Monoclinic Nb2Ni2Zn3 from first principles

Nb2Ni2Zn3 was built from Hf2Ni2Zn3 (C2/m; itself a constructed crystal) by replacing Hf by Nb.

VASP relaxed the cell in r2SCAN, with PBE PAW potentials (Ni, Zn, Nb_sv), a 450 eV cutoff, Gaussian smearing of 0.1 eV. A copy was also relaxed with the machine-learned potential MACE-MPA-0.

Computing times, on virtual CPUs of a shared Intel Xeon server
Method | k-points | One run
r2SCAN (VASP) | 11×11×7 | 5.7 min on 16 CPUs
MACE-MPA-0 | n/a | under 1 s on 1 CPU
One run is the wall time to compute the 7-atom cell from scratch, at fixed geometry with those k-points, plus any analysis of its bands, orbitals and charges, which differs between methods.

The properties listed below are for a state with no moment on Ni. The density of states is a broadened average over interpolated bands, and can be 20% or more from the value at the Fermi level itself.

Property | Method and value
Formation energy (eV/atom) | r2SCAN gives −0.156, MACE-MPA-0 gives −0.159
Volume per atom (Å³) | r2SCAN gives 14.00, MACE-MPA-0 gives 14.36
Bulk modulus (GPa) | MACE-MPA-0 gives 139
Density of states at E_F (states/eV per atom) | r2SCAN gives 0.63

It has no band gap in r2SCAN, and the states at the Fermi level are mainly Nb d and Ni d.

At 0 K, MACE-MPA-0 finds no imaginary vibration in a supercell of 56 atoms.

{"space_group": "C2/m (No. 12)", "abc_angstrom": [8.684, 3.928, 6.184], "angles": [90, 111.66, 90], "sites": [["Ni", "4i", 0.6507, 0, 0.1954], ["Zn", "2a", 0, 0, 0], ["Zn", "4i", 0.1194, 0, 0.4373], ["Nb", "4i", 0.3539, 0, 0.2146]]}